Relaxed crystal structures

AcCu3O4 (Pm-3n), relaxed in r2SCAN:
{"group": "Pm-3n", "cell": {"a": 5.854}, "sites": [["Ac", "2a", 0, 0, 0], ["Cu", "6c", 0.25, 0, 0.5], ["O", "8e", 0.25, 0.25, 0.25]]}

BaPt3O4 (Pm-3n), relaxed in r2SCAN:
{"group": "Pm-3n", "cell": {"a": 5.983}, "sites": [["Ba", "2a", 0, 0, 0], ["Pt", "6c", 0.25, 0, 0.5], ["O", "8e", 0.25, 0.25, 0.25]]}

LaAg3O4 (Pm-3n), relaxed in r2SCAN:
{"group": "Pm-3n", "cell": {"a": 6.116}, "sites": [["La", "2a", 0, 0, 0], ["Ag", "6c", 0.25, 0, 0.5], ["O", "8e", 0.25, 0.25, 0.25]]}

SrCr3O4 (Pm-3n), relaxed in r2SCAN:
{"group": "Pm-3n", "cell": {"a": 5.754}, "sites": [["Sr", "2a", 0, 0, 0], ["Cr", "6c", 0.25, 0, 0.5], ["O", "8e", 0.25, 0.25, 0.25]]}

SrCr3O4 (Pm-3n), relaxed in r2SCAN:
{"group": "Pm-3n", "cell": {"a": 5.831}, "sites": [["Sr", "2a", 0, 0, 0], ["Cr", "6c", 0.25, 0, 0.5], ["O", "8e", 0.25, 0.25, 0.25]]}

Ag3ThO4 (Pm-3n), relaxed in r2SCAN:
{"group": "Pm-3n", "cell": {"a": 6.111}, "sites": [["Th", "2a", 0, 0, 0], ["Ag", "6c", 0.25, 0, 0.5], ["O", "8e", 0.25, 0.25, 0.25]]}

LaPd3O4 (Pm-3n), relaxed in r2SCAN:
{"group": "Pm-3n", "cell": {"a": 5.914}, "sites": [["La", "2a", 0, 0, 0], ["Pd", "6c", 0.25, 0, 0.5], ["O", "8e", 0.25, 0.25, 0.25]]}

BaMn3O4 (Cccm), relaxed in r2SCAN:
{"group": "Cccm", "cell": {"a": 7.824, "b": 11.418, "c": 5.457}, "sites": [["Ba", "4e", 0.25, 0.25, 0], ["Mn", "4a", 0, 0, 0.25], ["Mn", "8l", 0.1227, 0.5758, 0], ["O", "8g", 0.2407, 0, 0.25], ["O", "8h", 0, 0.3447, 0.25]]}

Li3PaO4 (Pm-3n), relaxed in r2SCAN:
{"group": "Pm-3n", "cell": {"a": 5.415}, "sites": [["Pa", "2a", 0, 0, 0], ["Li", "6c", 0.25, 0, 0.5], ["O", "8e", 0.25, 0.25, 0.25]]}

LaCu3O4 (Pm-3n), relaxed in PBEsol:
{"group": "Pm-3n", "cell": {"a": 5.704}, "sites": [["La", "2a", 0, 0, 0], ["Cu", "6c", 0.25, 0, 0.5], ["O", "8e", 0.25, 0.25, 0.25]]}
